Relaxed surfaces of Co2ZnSi (Fm-3m)

Miller indices refer to the conventional cell with roughly a = 5.6 Å. A slab's termination, or an adsorbate's site, needn't be the most stable one. Unless it was free, the lattice is the bulk crystal's, which may come from another functional.

A (110) slab (14 Co, 7 Si and 7 Zn atoms), relaxed in PBEsol:
28
Lattice="3.9253 0 0 0 5.5513 0 0 0 25.796" pbc="T T F"
Zn 0 2.776 6.638
Si 0 0 7.022
Co 1.963 1.349 7.112
Co 1.963 4.202 7.112
Si 1.963 2.776 8.918
Zn 1.963 0 9.023
Co 0 1.415 8.981
Co 0 4.136 8.981
Si 0 0 10.908
Zn 0 2.776 10.935
Co 1.963 1.398 10.955
Co 1.963 4.154 10.955
Zn 1.963 0 12.898
Co 0 1.383 12.898
Si 1.963 2.776 12.898
Co 0 4.169 12.898
Co 1.963 1.398 14.841
Co 1.963 4.154 14.841
Si 0 0 14.888
Zn 0 2.776 14.861
Zn 1.963 0 16.773
Co 0 1.415 16.815
Co 0 4.136 16.815
Si 1.963 2.776 16.878
Co 1.963 1.349 18.684
Co 1.963 4.202 18.684
Si 0 0 18.774
Zn 0 2.776 19.158

A (331) slab (32 Co, 16 Si and 16 Zn atoms), relaxed in PBEsol:
64
Lattice="3.9253 0 0 0 17.1102 0 0 0 24.2084" pbc="T T F"
Zn 0 2.733 6.972
Co 1.963 1.288 7.515
Co 0 9.759 7.507
Si 1.963 8.525 7.713
Si 0 17.083 7.679
Zn 1.963 5.752 7.848
Zn 0 14.336 7.902
Co 0 7.204 8.1
Co 1.963 15.798 8.064
Co 0 4.515 8.665
Co 1.963 13.053 8.662
Si 0 11.698 8.831
Si 1.963 3.191 8.863
Co 1.963 10.402 9.201
Co 0 1.825 9.277
Zn 1.963 0.441 9.649
Zn 0 9.002 9.658
Co 1.963 7.61 9.9
Co 0 16.18 9.885
Si 1.963 14.839 10.136
Si 0 6.299 10.177
Co 1.963 4.973 10.481
Co 0 13.515 10.46
Zn 0 3.616 10.842
Zn 1.963 12.152 10.824
Co 1.963 2.269 11.163
Co 0 10.825 11.17
Si 0 0.879 11.482
Si 1.963 9.449 11.457
Co 0 8.096 11.839
Co 1.963 16.634 11.817
Zn 1.963 6.762 12.119
Zn 0 15.301 12.089
Co 0 5.429 12.391
Co 1.963 13.968 12.369
Si 1.963 4.074 12.727
Si 0 12.614 12.751
Co 0 2.684 13.045
Co 1.963 11.239 13.039
Zn 1.963 1.337 13.366
Zn 0 9.911 13.384
Co 1.963 8.548 13.749
Co 0 17.09 13.727
Si 1.963 15.764 14.031
Si 0 7.224 14.072
Co 1.963 5.883 14.324
Co 0 14.453 14.309
Zn 0 4.512 14.559
Zn 1.963 13.061 14.551
Co 1.963 3.128 14.931
Co 0 11.661 15.008
Si 0 1.762 15.346
Si 1.963 10.365 15.378
Co 1.963 0.438 15.544
Co 0 9.01 15.546
Co 0 6.265 16.144
Co 1.963 14.859 16.109
Zn 1.963 7.727 16.306
Zn 0 16.311 16.36
Si 1.963 4.98 16.53
Si 0 13.538 16.496
Co 0 3.665 16.693
Co 1.963 12.304 16.701
Zn 1.963 2.22 17.237

A (210) slab (36 Co, 18 Si and 18 Zn atoms), relaxed in PBEsol:
72
Lattice="5.5513 0 0 0 12.413 0 0 0 25.1917" pbc="T T F"
Zn 2.776 3.549 6.932
Si 0 3.449 7.235
Co 1.384 1.789 7.793
Co 4.167 1.789 7.793
Zn 0 6.091 7.77
Co 1.302 8.058 7.836
Co 4.25 8.058 7.836
Zn 2.776 12.204 7.787
Si 2.776 6.333 8.257
Si 0 12.383 8.277
Co 1.413 4.41 8.817
Co 4.138 4.41 8.817
Co 1.345 10.597 8.899
Co 4.206 10.597 8.899
Si 2.776 2.477 9.509
Si 0 8.763 9.518
Zn 2.776 8.774 9.483
Zn 0 2.516 9.576
Co 1.415 0.618 10.119
Co 4.136 0.618 10.119
Co 1.352 6.819 10.091
Co 4.2 6.819 10.091
Si 0 4.984 10.699
Zn 2.776 4.991 10.712
Si 2.776 11.168 10.667
Zn 0 11.183 10.755
Co 1.408 3.134 11.373
Co 4.143 3.134 11.373
Co 1.384 9.303 11.391
Co 4.167 9.303 11.391
Si 2.776 7.439 11.923
Si 0 1.231 11.952
Zn 2.776 1.243 11.972
Zn 0 7.439 11.971
Co 1.394 5.586 12.596
Co 4.157 5.586 12.596
Co 1.405 11.792 12.596
Co 4.147 11.792 12.596
Zn 0 3.733 13.22
Si 0 9.941 13.24
Zn 2.776 9.929 13.22
Si 2.776 3.732 13.268
Co 1.384 1.869 13.801
Co 4.167 1.869 13.801
Co 1.408 8.038 13.819
Co 4.143 8.038 13.819
Zn 0 12.402 14.437
Si 2.776 0.004 14.525
Si 0 6.188 14.492
Zn 2.776 6.181 14.48
Co 1.352 4.353 15.101
Co 4.2 4.353 15.101
Co 1.415 10.554 15.072
Co 4.136 10.554 15.072
Zn 0 8.655 15.615
Si 0 2.409 15.673
Zn 2.776 2.397 15.709
Si 2.776 8.694 15.683
Co 1.345 0.575 16.293
Co 4.206 0.575 16.293
Co 1.413 6.762 16.375
Co 4.138 6.762 16.375
Si 2.776 4.839 16.935
Si 0 11.201 16.914
Co 1.302 3.114 17.355
Co 4.25 3.114 17.355
Zn 0 5.081 17.421
Co 1.384 9.383 17.399
Co 4.167 9.383 17.399
Zn 2.776 11.381 17.405
Si 0 7.723 17.957
Zn 2.776 7.623 18.26
